Relaxed surfaces of BN (P-62c)

Miller indices refer to the conventional cell with roughly a = 6.6 Å, c = 6.7 Å. A slab's termination, or an adsorbate's site, needn't be the most stable one. Unless it was free, the lattice is the bulk crystal's, which may come from another functional.

A (0001) slab (28 B and 28 N atoms), relaxed in r2SCAN+rVV10:
56
Lattice="6.6136 0 0 -3.3068 5.7275 0 0 0 23.2641" pbc="T T F"
B 5.196 0.273 6.557
N 3.779 0.546 6.562
B 0.945 1.091 6.557
N -0.472 1.364 6.552
B 3.307 1.909 6.566
N 1.89 2.182 6.562
B -0.945 2.727 6.562
N 4.251 3 6.562
B 1.417 3.546 6.562
N 0 3.818 6.564
B 3.779 4.364 6.557
N 2.361 4.637 6.552
B -0.472 5.182 6.562
N -1.89 5.454 6.552
N 1.417 0.275 9.943
B 2.834 0.546 9.943
N 5.667 1.09 9.943
B 0.472 1.364 9.943
N 3.307 1.909 9.942
B 4.724 2.182 9.943
N 0.944 2.728 9.944
B 2.362 3 9.943
N -1.417 3.546 9.944
B 0 3.818 9.944
N 2.836 4.363 9.943
B -2.361 4.637 9.943
N 0.472 5.182 9.944
B 1.89 5.454 9.943
B 5.196 0.274 13.321
N 3.779 0.546 13.32
B 0.946 1.091 13.321
N -0.471 1.365 13.321
B 3.307 1.909 13.32
N 1.89 2.182 13.32
B -0.945 2.728 13.321
N 4.251 3 13.32
B 1.417 3.546 13.321
N 0 3.818 13.322
B 3.778 4.363 13.321
N 2.36 4.638 13.321
B -0.472 5.182 13.321
N -1.89 5.453 13.321
N 1.417 0.273 16.713
B 2.834 0.546 16.702
N 5.668 1.091 16.713
B 0.472 1.364 16.708
N 3.307 1.909 16.7
B 4.724 2.182 16.702
N 0.945 2.727 16.702
B 2.362 3 16.702
N -1.417 3.546 16.702
B 0 3.818 16.698
N 2.835 4.363 16.713
B -2.362 4.637 16.708
N 0.472 5.182 16.702
B 1.89 5.455 16.708
